Relaxed point defects in HgCdMg2Se4 (P-4m2)

Each is one defect in a periodic cell, named by the atoms that it adds and removes. Nearby atoms may have rearranged, and its site needn't be the most stable one. Unless it was free, the lattice is the bulk crystal's, which may come from another functional.

One Se vacancy (Cd10Hg10Mg20Se39, charge +2), relaxed in r2SCAN+rVV10:
79
Lattice="8.5309 -4.2654 0 4.2654 8.5309 0 0 0 24.0538" pbc="T T T"
Se 4.162 0.052 0.034
Se 8.634 4.218 0.034
Hg 4.266 -2.13 1.516
Hg 8.481 2.025 1.578
Hg 4.317 2.245 1.58
Hg 8.525 -1.665 2.015
Hg 4.271 5.934 2.019
Se 6.309 -2.149 3.215
Se 2.214 2.133 3.21
Se 6.399 2.133 3.186
Se 10.58 2.13 3.212
Se 6.489 6.414 3.215
Cd 2.111 0.01 4.82
Cd 6.352 0.01 4.796
Cd 2.133 4.262 4.842
Cd 6.446 4.256 4.797
Cd 10.685 4.254 4.819
Se 0 0.001 6.33
Se 4.246 0.009 6.324
Se 8.501 -0.006 6.297
Se 4.296 4.273 6.296
Se 8.552 4.259 6.324
Mg 4.266 -2.132 7.765
Mg 8.524 -2.121 7.771
Mg 4.267 2.148 7.764
Mg 8.53 2.119 7.763
Mg 4.273 6.387 7.771
Se 6.394 -2.133 9.164
Se 2.132 2.141 9.155
Se 6.399 2.134 9.159
Se 10.665 2.125 9.155
Se 6.403 6.4 9.164
Mg 2.132 0.007 10.602
Mg 6.394 0.002 10.606
Mg 2.133 4.266 10.612
Mg 6.402 4.265 10.606
Mg 10.664 4.26 10.602
Se 0 0.001 12.023
Se 4.263 0.004 12.024
Se 8.527 -0.001 12.024
Se 4.269 4.268 12.024
Se 8.533 4.263 12.024
Mg 4.265 -2.132 13.439
Mg 8.524 -2.133 13.445
Mg 4.266 2.137 13.443
Mg 8.53 2.131 13.443
Mg 4.272 6.4 13.445
Se 6.39 -2.132 14.894
Se 2.131 2.137 14.884
Se 6.398 2.134 14.89
Se 10.666 2.131 14.884
Se 6.405 6.399 14.894
Mg 2.143 0.007 16.278
Mg 6.384 0.003 16.287
Mg 10.663 0.001 16.279
Mg 6.411 4.264 16.287
Mg 10.653 4.26 16.278
Se 0 0.002 17.723
Se 8.526 -0.014 17.724
Se 4.27 4.282 17.724
Se 4.257 0.034 17.753
Se 8.538 4.233 17.753
Cd 4.266 -2.132 19.201
Cd 8.537 -2.147 19.226
Cd 4.26 6.415 19.225
Cd 8.525 2.086 19.259
Cd 4.27 2.181 19.258
Se 6.402 -2.025 20.826
Se 10.681 2.049 20.848
Se 2.115 2.218 20.848
Se 6.395 6.295 20.826
Se 6.398 2.134 20.864
Hg 2.582 -0.022 22.019
Hg 10.215 4.29 22.019
Hg 6.269 0.061 22.483
Hg 6.527 4.207 22.483
Hg 2.134 4.267 22.54
Se 8.474 -0.074 24.01
Se 4.324 4.344 24.012

One Se vacancy (Cd10Hg10Mg20Se39, charge -2), relaxed in r2SCAN+rVV10:
79
Lattice="8.5309 -4.2654 0 4.2654 8.5309 0 0 0 24.0538" pbc="T T T"
Se 4.29 -0.004 0.013
Se 8.607 -0.041 0.024
Se 4.189 4.319 0.025
Se 8.515 4.27 0.009
Hg 4.654 6.893 0.908
Hg 8.174 -2.6 0.95
Hg 8.637 2.125 1.581
Hg 4.162 2.15 1.57
Hg 8.525 6.395 1.656
Se 1.852 2.093 2.914
Se 10.953 2.176 2.908
Se 6.396 2.135 3.109
Se 6.308 6.418 3.142
Se 6.474 -2.151 3.15
Cd 10.662 0.007 4.389
Cd 6.422 -0.004 4.636
Cd 2.117 0.078 4.579
Cd 10.677 4.182 4.578
Cd 6.372 4.275 4.635
Se 4.249 0.017 6.219
Se 8.607 0.019 6.186
Se 4.187 4.249 6.186
Se 8.544 4.251 6.218
Se 8.53 -4.264 6.254
Mg 4.264 -2.132 7.605
Mg 8.54 -2.111 7.611
Mg 4.25 2.143 7.626
Mg 8.543 2.125 7.626
Mg 4.254 6.378 7.611
Se 6.398 -2.115 9.102
Se 2.127 2.134 9.13
Se 6.397 2.133 9.105
Se 10.667 2.133 9.129
Se 6.396 6.382 9.102
Mg 2.127 -0.012 10.545
Mg 10.667 4.279 10.545
Mg 6.389 0.005 10.555
Mg 10.663 0.001 10.568
Mg 6.406 4.261 10.555
Se -0.001 0 12.022
Se 4.256 -0.007 12.025
Se 8.522 0.009 12.025
Se 4.273 4.256 12.025
Se 8.538 4.273 12.026
Mg 4.264 -2.133 13.505
Mg 8.529 -2.128 13.483
Mg 4.267 2.124 13.495
Mg 8.527 2.141 13.495
Mg 4.265 6.393 13.483
Se 6.407 -2.109 14.939
Se 2.128 2.134 14.927
Se 6.397 2.132 14.946
Se 10.666 2.129 14.926
Se 6.388 6.374 14.939
Mg 2.124 -0.01 16.404
Mg 2.131 4.264 16.422
Mg 10.672 4.274 16.403
Mg 6.433 0.013 16.458
Mg 6.361 4.251 16.458
Se -0.001 0 17.81
Se 4.261 0.004 17.801
Se 8.535 4.258 17.798
Se 8.57 0.03 17.883
Se 4.224 4.235 17.883
Cd 8.533 6.395 19.427
Cd 8.579 -2.139 19.478
Cd 4.158 2.069 19.513
Cd 8.641 2.195 19.514
Cd 4.21 6.404 19.478
Se 6.404 -2.155 20.932
Se 6.399 2.132 20.888
Se 6.392 6.405 20.924
Se 2.086 1.898 21.131
Se 10.71 2.38 21.134
Hg 10.664 0.008 22.347
Hg 6.463 0.017 22.548
Hg 6.337 4.24 22.557
Hg 1.773 -0.333 23.033
Hg 11.054 4.617 23.077

One Se vacancy (Cd10Hg10Mg20Se39, charge +1, atomic moments summing to 0.6 μB), relaxed in r2SCAN+rVV10:
79
Lattice="8.5309 -4.2654 0 4.2654 8.5309 0 0 0 24.0538" pbc="T T T"
Se 4.147 0.058 0.034
Se 8.649 4.211 0.034
Hg 4.266 -2.131 1.51
Hg 8.484 2.013 1.567
Hg 4.313 2.257 1.568
Hg 8.53 -1.665 2.033
Hg 4.266 5.934 2.036
Se 6.302 -2.154 3.237
Se 2.226 2.132 3.241
Se 6.399 2.133 3.197
Se 10.569 2.132 3.243
Se 6.495 6.419 3.237
Cd 2.118 0.006 4.826
Cd 6.351 0.011 4.788
Cd 2.133 4.263 4.842
Cd 6.446 4.254 4.788
Cd 10.678 4.259 4.825
Se 8.499 -0.007 6.318
Se 4.298 4.273 6.318
Se 0 0.001 6.35
Se 4.253 0.009 6.351
Se 8.544 4.258 6.351
Mg 4.266 -2.132 7.766
Mg 8.524 -2.122 7.769
Mg 4.268 2.149 7.763
Mg 8.529 2.118 7.763
Mg 4.272 6.389 7.768
Se 6.395 -2.134 9.177
Se 2.132 2.142 9.167
Se 6.398 2.134 9.173
Se 10.665 2.125 9.167
Se 6.401 6.4 9.176
Mg 2.132 0.007 10.601
Mg 6.394 0.001 10.605
Mg 2.133 4.266 10.61
Mg 6.402 4.266 10.604
Mg 10.664 4.259 10.601
Se 0 0.001 12.024
Se 4.263 0.004 12.024
Se 8.528 -0.001 12.025
Se 4.269 4.269 12.025
Se 8.533 4.264 12.024
Mg 4.265 -2.132 13.439
Mg 8.524 -2.133 13.446
Mg 4.266 2.137 13.443
Mg 8.53 2.131 13.443
Mg 4.272 6.4 13.446
Se 6.391 -2.131 14.883
Se 2.131 2.135 14.872
Se 6.398 2.134 14.878
Se 10.665 2.133 14.872
Se 6.405 6.398 14.883
Mg 2.143 0.006 16.278
Mg 6.384 0.004 16.287
Mg 2.132 4.267 16.277
Mg 6.412 4.263 16.287
Mg 10.653 4.262 16.278
Se 8.531 -4.264 17.696
Se 4.257 0.029 17.73
Se 8.527 -0.009 17.698
Se 8.538 4.238 17.731
Se 4.269 4.278 17.698
Cd 4.266 -2.132 19.212
Cd 8.531 -2.146 19.218
Cd 4.267 6.414 19.218
Cd 8.528 2.09 19.259
Cd 4.269 2.178 19.258
Se 6.407 -2.026 20.808
Se 10.688 2.048 20.814
Se 6.398 2.134 20.833
Se 2.11 2.22 20.814
Se 6.39 6.294 20.808
Hg 2.569 -0.017 22.025
Hg 10.228 4.285 22.024
Hg 6.272 0.07 22.496
Hg 6.525 4.198 22.496
Hg 2.134 4.266 22.548
Se 8.47 -0.101 24.003
Se 4.327 4.371 24.005

One Se vacancy (Cd10Hg10Mg20Se39, charge -1, atomic moments summing to 0.7 μB), relaxed in r2SCAN+rVV10:
79
Lattice="8.5309 -4.2654 0 4.2654 8.5309 0 0 0 24.0538" pbc="T T T"
Se 8.546 -0.132 0.031
Se 4.209 0.017 0.024
Se 8.598 4.252 0.015
Se 4.252 4.411 0.034
Hg 4.457 7.003 0.95
Hg 8.348 -2.699 0.987
Hg 8.619 2.076 1.568
Hg 4.182 2.203 1.563
Hg 8.524 6.393 1.658
Se 1.886 2.099 2.909
Se 10.918 2.17 2.903
Se 6.265 6.449 3.037
Se 6.513 -2.179 3.05
Se 6.398 2.135 3.079
Cd 10.661 0.006 4.425
Cd 6.436 -0.033 4.582
Cd 2.122 0.058 4.568
Cd 10.67 4.201 4.569
Cd 6.353 4.306 4.576
Se 8.529 -4.265 6.212
Se 4.268 0 6.161
Se 8.589 0.017 6.157
Se 4.203 4.252 6.156
Se 8.521 4.267 6.158
Mg 4.264 -2.133 7.594
Mg 8.54 -2.117 7.603
Mg 4.26 2.129 7.6
Mg 8.532 2.14 7.6
Mg 4.254 6.384 7.604
Se 6.397 -2.12 9.082
Se 2.136 2.131 9.099
Se 6.396 2.133 9.082
Se 10.657 2.135 9.098
Se 6.397 6.385 9.083
Mg 2.129 -0.009 10.543
Mg 6.393 0.004 10.549
Mg 6.401 4.261 10.55
Mg 10.665 4.275 10.543
Mg 10.662 0.001 10.553
Se -0.001 0 12.02
Se 4.26 -0.004 12.023
Se 8.527 0.004 12.023
Se 4.267 4.261 12.023
Se 8.534 4.269 12.023
Mg 4.265 -2.133 13.503
Mg 8.533 -2.131 13.491
Mg 4.267 2.128 13.497
Mg 8.527 2.137 13.497
Mg 4.262 6.396 13.491
Se 6.405 -2.114 14.955
Se 2.134 2.13 14.954
Se 6.397 2.133 14.966
Se 10.661 2.133 14.953
Se 6.391 6.379 14.956
Mg 2.132 -0.014 16.428
Mg 2.132 4.264 16.436
Mg 10.666 4.277 16.425
Mg 6.426 0.008 16.463
Mg 6.369 4.257 16.463
Se 0 0.001 17.848
Se 4.27 -0.019 17.858
Se 8.563 0.025 17.912
Se 4.232 4.241 17.91
Se 8.529 4.278 17.855
Cd 8.569 -2.136 19.487
Cd 4.178 2.077 19.51
Cd 8.624 2.188 19.514
Cd 4.22 6.402 19.487
Cd 8.537 6.393 19.499
Se 6.399 2.132 20.937
Se 6.426 -2.218 21.019
Se 6.374 6.466 21.004
Se 2.091 1.94 21.139
Se 10.708 2.339 21.145
Hg 2.136 4.272 22.424
Hg 6.401 -0.004 22.539
Hg 6.396 4.263 22.546
Hg 1.73 -0.194 23.002
Hg 11.108 4.463 23.043

One Mg vacancy (Cd10Hg10Mg19Se40, charge -2), relaxed in r2SCAN+rVV10:
79
Lattice="8.5309 -4.2654 0 4.2654 8.5309 0 0 0 24.0538" pbc="T T T"
Se 8.53 -4.256 0.026
Se 4.266 0 0.016
Se 8.531 -0.009 0.024
Se 4.268 4.258 0.015
Se 8.53 4.271 0.015
Hg 4.291 -2.129 1.667
Hg 8.529 -2.131 1.699
Hg 4.241 2.13 1.668
Hg 8.536 2.138 1.654
Hg 4.259 6.392 1.654
Se 6.393 -2.133 3.226
Se 2.136 2.13 3.225
Se 6.396 2.107 3.189
Se 10.663 2.13 3.203
Se 6.401 6.424 3.186
Cd 6.4 4.267 4.748
Cd 10.558 0.013 4.85
Cd 10.77 4.246 4.849
Cd 2.03 -0.01 4.867
Cd 6.502 0.007 4.866
Se 4.266 -0.001 6.267
Se 4.268 4.265 6.272
Se 8.53 4.264 6.273
Se 8.525 -4.128 6.413
Se 8.537 -0.139 6.413
Mg 8.543 2.069 7.643
Mg 4.257 6.46 7.642
Mg 4.314 -2.125 7.753
Mg 4.222 2.124 7.753
Se 6.434 -2.132 9.078
Se 2.1 2.132 9.077
Se 6.417 2.132 9.127
Se 10.665 2.133 9.128
Se 6.384 6.397 9.126
Mg 6.398 -0.071 10.482
Mg 2.135 0.07 10.479
Mg 2.134 4.198 10.469
Mg 6.399 4.265 10.531
Mg 10.664 4.332 10.47
Se 4.266 -0.001 11.999
Se 8.535 0 11.994
Se 4.262 4.271 12.002
Se 8.535 4.26 12.002
Se 4.264 8.529 11.993
Mg 4.265 -2.131 13.394
Mg 8.532 -2.134 13.385
Mg 4.266 2.13 13.392
Mg 8.534 2.123 13.395
Mg 4.264 6.407 13.395
Se 6.399 -2.134 14.878
Se 2.133 2.133 14.878
Se 6.399 2.132 14.88
Se 10.664 2.132 14.884
Se 6.398 6.398 14.881
Mg 2.133 0.001 16.301
Mg 6.398 -0.002 16.301
Mg 2.133 4.264 16.303
Mg 6.398 4.264 16.302
Mg 10.664 4.266 16.303
Se 0 -0.001 17.748
Se 4.265 -0.002 17.746
Se 8.531 -0.001 17.748
Se 4.266 4.263 17.748
Se 8.531 4.265 17.748
Cd 4.265 -2.133 19.325
Cd 8.532 -2.133 19.326
Cd 4.264 2.13 19.324
Cd 8.534 2.132 19.325
Cd 4.264 6.396 19.324
Se 6.398 -2.133 20.877
Se 2.133 2.131 20.878
Se 6.399 2.13 20.875
Se 10.664 2.132 20.88
Se 6.397 6.399 20.876
Hg 2.129 -0.002 22.514
Hg 6.401 0 22.511
Hg 10.659 -0.002 22.513
Hg 6.399 4.264 22.503
Hg 10.669 4.266 22.511

One Mg vacancy (Cd10Hg10Mg19Se40, charge -1, atomic moments summing to 0.7 μB), relaxed in r2SCAN+rVV10:
79
Lattice="8.5309 -4.2654 0 4.2654 8.5309 0 0 0 24.0538" pbc="T T T"
Se 8.526 -4.261 0.037
Se 4.266 0 0.023
Se 8.535 -0.004 0.036
Se 4.268 4.258 0.029
Se 8.53 4.272 0.029
Hg 8.539 2.142 1.649
Hg 4.256 6.388 1.649
Hg 4.289 -2.125 1.653
Hg 8.528 -2.132 1.679
Hg 4.243 2.125 1.653
Se 6.395 -2.136 3.232
Se 2.134 2.133 3.229
Se 6.397 2.102 3.202
Se 10.663 2.13 3.227
Se 6.4 6.43 3.2
Cd 6.399 4.267 4.741
Cd 2.033 -0.001 4.856
Cd 6.501 0.001 4.855
Cd 10.554 0.002 4.851
Cd 10.773 4.257 4.851
Se 4.267 0 6.265
Se 4.265 4.277 6.269
Se 8.532 4.252 6.27
Se 8.535 -4.102 6.443
Se 8.527 -0.165 6.444
Mg 4.313 -2.133 7.729
Mg 4.221 2.132 7.729
Mg 8.529 2.067 7.654
Mg 4.27 6.462 7.654
Se 6.452 -2.128 9.064
Se 2.083 2.127 9.064
Se 6.397 2.137 9.118
Se 10.665 2.132 9.107
Se 6.403 6.392 9.118
Mg 2.124 0.049 10.49
Mg 6.41 -0.049 10.491
Mg 2.112 4.218 10.474
Mg 6.399 4.265 10.539
Mg 10.686 4.311 10.474
Se 4.266 -0.001 11.978
Se 8.532 0.002 11.994
Se 4.25 4.262 11.981
Se 8.548 4.269 11.981
Se 4.266 8.528 11.993
Mg 4.264 -2.129 13.398
Mg 8.531 -2.134 13.401
Mg 4.267 2.128 13.397
Mg 8.537 2.133 13.399
Mg 4.26 6.397 13.399
Se 6.396 -2.132 14.876
Se 2.136 2.131 14.876
Se 6.401 2.135 14.872
Se 10.664 2.132 14.88
Se 6.396 6.395 14.873
Mg 2.132 -0.002 16.303
Mg 6.399 0.001 16.303
Mg 2.133 4.263 16.306
Mg 6.398 4.264 16.306
Mg 10.664 4.267 16.306
Se 4.265 -0.002 17.75
Se 0.001 -0.001 17.752
Se 8.531 -0.001 17.753
Se 4.265 4.264 17.753
Se 8.531 4.265 17.753
Cd 4.265 -2.133 19.323
Cd 8.532 -2.133 19.323
Cd 4.264 2.13 19.322
Cd 8.534 2.132 19.323
Cd 4.264 6.397 19.322
Se 6.398 -2.131 20.887
Se 2.133 2.129 20.889
Se 6.399 2.13 20.885
Se 10.664 2.131 20.891
Se 6.397 6.399 20.887
Hg 2.123 -0.004 22.505
Hg 6.407 0.001 22.503
Hg 2.13 4.261 22.5
Hg 6.399 4.264 22.493
Hg 10.667 4.268 22.498

One Hg vacancy (Cd10Hg9Mg20Se40, charge -2), relaxed in r2SCAN+rVV10:
79
Lattice="8.5309 -4.2654 0 4.2654 8.5309 0 0 0 24.0538" pbc="T T T"
Se 4.26 0.002 0.019
Se 4.232 4.259 0.047
Se 8.558 4.278 0.047
Se 8.535 -3.922 0.226
Se 8.518 -0.343 0.228
Hg 8.549 1.983 1.413
Hg 4.234 6.552 1.421
Hg 4.445 -2.09 1.739
Hg 4.077 2.098 1.736
Se 6.72 -2.128 2.984
Se 1.806 2.131 2.986
Se 6.396 2.115 3.102
Se 10.657 2.133 3.13
Se 6.392 6.419 3.104
Cd 6.404 -0.094 4.569
Cd 2.127 0.098 4.57
Cd 2.134 4.17 4.555
Cd 6.398 4.267 4.602
Cd 10.662 4.364 4.553
Se 4.265 -0.001 6.205
Se 8.535 0.002 6.232
Se 4.253 4.256 6.217
Se 8.543 4.275 6.217
Se 12.789 4.263 6.231
Mg 4.256 -2.126 7.614
Mg 8.53 -2.134 7.616
Mg 4.273 2.124 7.613
Mg 8.539 2.134 7.608
Mg 4.255 6.396 7.609
Se 6.391 -2.13 9.111
Se 2.138 2.129 9.11
Se 6.404 2.136 9.108
Se 10.663 2.132 9.116
Se 6.391 6.393 9.109
Mg 2.131 -0.004 10.537
Mg 6.399 0.002 10.537
Mg 2.133 4.261 10.538
Mg 6.397 4.264 10.542
Mg 10.662 4.268 10.538
Se 4.265 -0.001 12.009
Se 8.531 -0.001 12.01
Se 4.264 4.263 12.013
Se 8.531 4.266 12.012
Se 12.795 4.265 12.009
Mg 4.266 -2.131 13.467
Mg 8.53 -2.134 13.465
Mg 4.262 2.13 13.467
Mg 8.532 2.132 13.465
Mg 4.263 6.398 13.465
Se 6.399 -2.132 14.912
Se 2.129 2.131 14.912
Se 6.398 2.132 14.908
Se 10.663 2.133 14.913
Se 6.396 6.399 14.908
Mg 2.123 -0.002 16.394
Mg 6.405 0.002 16.392
Mg 10.661 -0.002 16.392
Mg 6.397 4.265 16.386
Mg 10.663 4.266 16.393
Se 4.264 0.001 17.787
Se 8.534 0.005 17.804
Se 4.267 4.258 17.796
Se 8.526 4.274 17.796
Se 12.79 4.263 17.806
Cd 4.273 -2.12 19.43
Cd 8.53 -2.13 19.446
Cd 4.254 2.122 19.432
Cd 8.536 2.147 19.427
Cd 4.256 6.385 19.426
Se 6.4 2.115 20.946
Se 6.391 6.413 20.944
Se 6.39 -2.136 20.952
Se 2.137 2.131 20.954
Se 10.663 2.13 20.97
Hg 6.394 4.264 22.596
Hg 1.997 -0.023 22.659
Hg 6.522 0.012 22.659
Hg 10.498 0.014 22.654
Hg 10.823 4.242 22.653

One Cd vacancy (Cd9Hg10Mg20Se40, charge -2), relaxed in r2SCAN+rVV10:
79
Lattice="8.5309 -4.2654 0 4.2654 8.5309 0 0 0 24.0538" pbc="T T T"
Hg 8.537 -2.136 1.425
Hg 4.277 2.143 1.504
Hg 8.552 2.091 1.474
Hg 4.255 6.434 1.47
Hg 8.53 6.387 1.502
Se 6.416 -2.131 3.134
Se 2.12 2.128 3.136
Se 6.415 2.135 3.145
Se 6.386 6.394 3.143
Se 10.667 2.131 3.153
Cd 2.132 -0.001 4.674
Cd 6.399 -0.004 4.672
Cd 2.132 4.256 4.674
Cd 6.397 4.266 4.682
Cd 10.661 4.273 4.674
Se -0.001 0 6.286
Se 4.265 0 6.283
Se 8.531 -0.001 6.286
Se 4.263 4.264 6.288
Se 8.532 4.268 6.288
Mg 4.266 -2.13 7.711
Mg 8.531 -2.133 7.709
Mg 4.266 2.131 7.71
Mg 8.532 2.132 7.708
Mg 4.264 6.399 7.708
Se 6.399 -2.132 9.169
Se 2.132 2.132 9.168
Se 6.399 2.133 9.167
Se 10.663 2.133 9.169
Se 6.397 6.399 9.167
Mg 2.13 -0.001 10.632
Mg 6.401 0.001 10.632
Mg 2.134 4.265 10.632
Mg 6.399 4.266 10.63
Mg 10.664 4.266 10.632
Se 4.266 -0.001 12.06
Se 8.534 0.004 12.065
Se 4.267 4.262 12.065
Se 8.53 4.268 12.065
Se 4.264 8.526 12.067
Mg 4.267 -2.128 13.555
Mg 8.532 -2.133 13.554
Mg 4.266 2.127 13.555
Mg 8.539 2.138 13.557
Mg 4.258 6.391 13.557
Se 6.396 -2.131 14.951
Se 2.137 2.128 14.951
Se 6.404 2.121 14.962
Se 10.664 2.13 14.975
Se 6.395 6.407 14.961
Mg 6.399 4.264 16.431
Mg 2.06 0.007 16.49
Mg 6.474 -0.01 16.49
Mg 10.582 -0.011 16.48
Mg 10.748 4.273 16.479
Se 4.267 -0.002 17.808
Se 4.257 4.262 17.815
Se 8.542 4.262 17.813
Se 8.534 -4.081 17.914
Se 8.531 -0.191 17.914
Cd 8.548 2.016 19.263
Cd 4.254 6.509 19.264
Cd 4.381 -2.131 19.433
Cd 4.157 2.125 19.437
Se 6.694 -2.117 20.663
Se 1.841 2.112 20.659
Se 6.392 2.112 20.872
Se 10.665 2.129 20.892
Se 6.411 6.41 20.872
Hg 6.34 -0.165 22.309
Hg 2.173 0.155 22.309
Hg 2.163 4.103 22.257
Hg 10.606 4.423 22.256
Hg 6.389 4.261 22.398
Se 4.261 -0.001 24.013
Se 8.531 0.003 23.957
Se 4.228 4.268 24.004
Se 8.553 4.258 24.007
Se 12.783 4.257 23.955

One interstitial Se atom (Cd10Hg10Mg20Se41, charge -2), relaxed in r2SCAN+rVV10:
81
Lattice="8.5309 -4.2654 0 4.2654 8.5309 0 0 0 24.0538" pbc="T T T"
Se 4.28 4.259 0.008
Se 8.519 4.271 0.006
Hg 8.531 -2.133 1.535
Hg 4.276 -2.106 1.595
Hg 4.256 2.102 1.596
Hg 8.577 2.142 1.615
Hg 4.219 6.39 1.614
Se 6.426 -2.188 3.129
Se 6.407 2.051 3.119
Se 2.105 2.185 3.129
Se 6.389 6.479 3.119
Se 10.664 2.13 3.225
Cd 6.398 4.266 4.551
Cd 6.501 -0.087 4.735
Cd 2.03 0.085 4.736
Cd 2.134 4.237 4.821
Cd 10.664 4.288 4.819
Se 4.266 -0.002 6.069
Se 8.433 4.212 6.182
Se 4.364 4.316 6.184
Se 8.509 -4.237 6.354
Se 8.554 -0.032 6.354
Mg 4.632 2.1 7.529
Mg 8.167 6.427 7.528
Mg 8.626 2.162 7.76
Mg 4.173 6.366 7.761
Mg 8.532 -2.134 7.98
Se 5.98 -2.15 8.792
Se 2.553 2.146 8.793
Se 6.552 2.072 9.193
Se 6.247 6.455 9.192
Se 10.664 2.131 9.255
Se 8.531 -2.132 10.586
Mg 6.584 -0.219 10.588
Mg 10.452 -0.19 10.597
Mg 1.95 0.217 10.587
Mg 6.4 4.264 10.595
Mg 10.878 4.454 10.595
Se 4.267 -0.001 11.925
Se 4.21 4.122 11.986
Se 8.591 4.407 11.985
Se 8.52 0.407 12.382
Se 4.282 8.122 12.378
Mg 8.533 -2.134 13.216
Mg 4.235 -2.048 13.421
Mg 4.301 2.046 13.421
Mg 4.231 6.049 13.65
Mg 8.572 2.481 13.651
Se 6.419 -2.113 14.846
Se 2.116 2.111 14.845
Se 6.355 2.217 15.006
Se 6.447 6.312 15.006
Se 10.667 2.133 15.134
Mg 10.595 -0.087 16.332
Mg 2.114 -0.004 16.256
Mg 6.42 0.002 16.256
Mg 10.737 4.352 16.335
Mg 6.401 4.265 16.477
Se 4.267 -0.001 17.715
Se 0.049 0.03 17.802
Se 8.487 -0.03 17.8
Se 4.205 4.252 17.808
Se 8.596 4.277 17.809
Cd 4.264 -2.094 19.299
Cd 4.27 2.092 19.299
Cd 8.562 2.123 19.306
Cd 4.238 6.405 19.305
Cd 8.534 -2.131 19.369
Se 6.38 -2.119 20.891
Se 2.155 2.119 20.893
Se 6.408 2.143 20.854
Se 10.666 2.132 20.899
Se 6.391 6.386 20.855
Hg 2.116 -0.031 22.458
Hg 6.415 0.029 22.458
Hg 2.162 4.252 22.473
Hg 6.399 4.264 22.46
Hg 10.636 4.279 22.47
Se 4.266 -0.001 24.016
Se 8.545 0.024 24.031
Se 12.782 4.241 24.03

One interstitial Se atom (Cd10Hg10Mg20Se41, charge -1, atomic moments summing to 0.6 μB), loosely relaxed in r2SCAN+rVV10:
81
Lattice="8.5309 -4.2654 0 4.2654 8.5309 0 0 0 24.0538" pbc="T T T"
Se 4.28 4.261 0.011
Se 8.518 4.268 0.009
Hg 8.532 -2.133 1.511
Hg 4.265 -2.113 1.582
Hg 4.269 2.109 1.582
Hg 8.569 2.136 1.597
Hg 4.228 6.395 1.597
Se 6.423 -2.171 3.123
Se 6.409 2.073 3.134
Se 2.11 2.164 3.122
Se 6.39 6.454 3.134
Se 10.664 2.128 3.21
Cd 6.398 4.264 4.588
Cd 6.463 -0.07 4.706
Cd 2.072 0.065 4.707
Cd 2.142 4.232 4.762
Cd 10.657 4.289 4.761
Se 4.267 0 6.143
Se 8.463 4.244 6.211
Se 4.335 4.283 6.212
Se 8.549 -0.004 6.309
Se 12.781 4.265 6.308
Mg 4.635 2.108 7.57
Mg 8.157 6.421 7.56
Mg 8.618 2.163 7.73
Mg 4.18 6.364 7.73
Mg 8.538 -2.135 7.777
Se 5.963 -2.15 8.929
Se 2.566 2.145 8.936
Se 6.565 2.105 9.201
Se 10.664 2.132 9.218
Se 6.235 6.423 9.2
Se 8.505 -2.13 10.271
Mg 6.521 -0.112 10.602
Mg 10.525 -0.094 10.606
Mg 2.011 0.113 10.596
Mg 6.4 4.264 10.635
Mg 10.802 4.355 10.609
Se 4.266 -0.001 11.974
Se 4.222 4.17 12.028
Se 8.577 4.361 12.029
Se 8.53 0.31 12.32
Se 4.278 8.221 12.316
Mg 8.53 -2.133 13.261
Mg 4.254 -2.072 13.461
Mg 4.281 2.072 13.459
Mg 8.556 2.391 13.654
Mg 4.251 6.141 13.652
Se 6.429 -2.116 14.863
Se 2.104 2.115 14.861
Se 6.357 2.195 14.998
Se 6.446 6.336 15
Se 10.669 2.134 15.098
Mg 2.12 0.005 16.294
Mg 6.415 -0.004 16.294
Mg 10.611 -0.073 16.351
Mg 10.723 4.339 16.355
Mg 6.401 4.265 16.462
Se 4.267 0 17.735
Se 0.039 0.026 17.805
Se 8.498 -0.023 17.803
Se 4.218 4.254 17.806
Se 8.583 4.276 17.806
Cd 4.267 -2.101 19.314
Cd 4.272 2.101 19.315
Cd 8.559 2.127 19.32
Cd 4.245 6.404 19.318
Cd 8.537 -2.13 19.372
Se 6.385 -2.12 20.896
Se 2.154 2.119 20.899
Se 6.409 2.142 20.865
Se 10.667 2.131 20.901
Se 6.395 6.385 20.865
Hg 2.121 -0.031 22.459
Hg 6.407 0.027 22.46
Hg 2.165 4.253 22.469
Hg 6.398 4.264 22.461
Hg 10.63 4.277 22.464
Se 4.265 -0.002 24.027
Se 8.544 0.023 24.029
Se 12.781 4.241 24.028
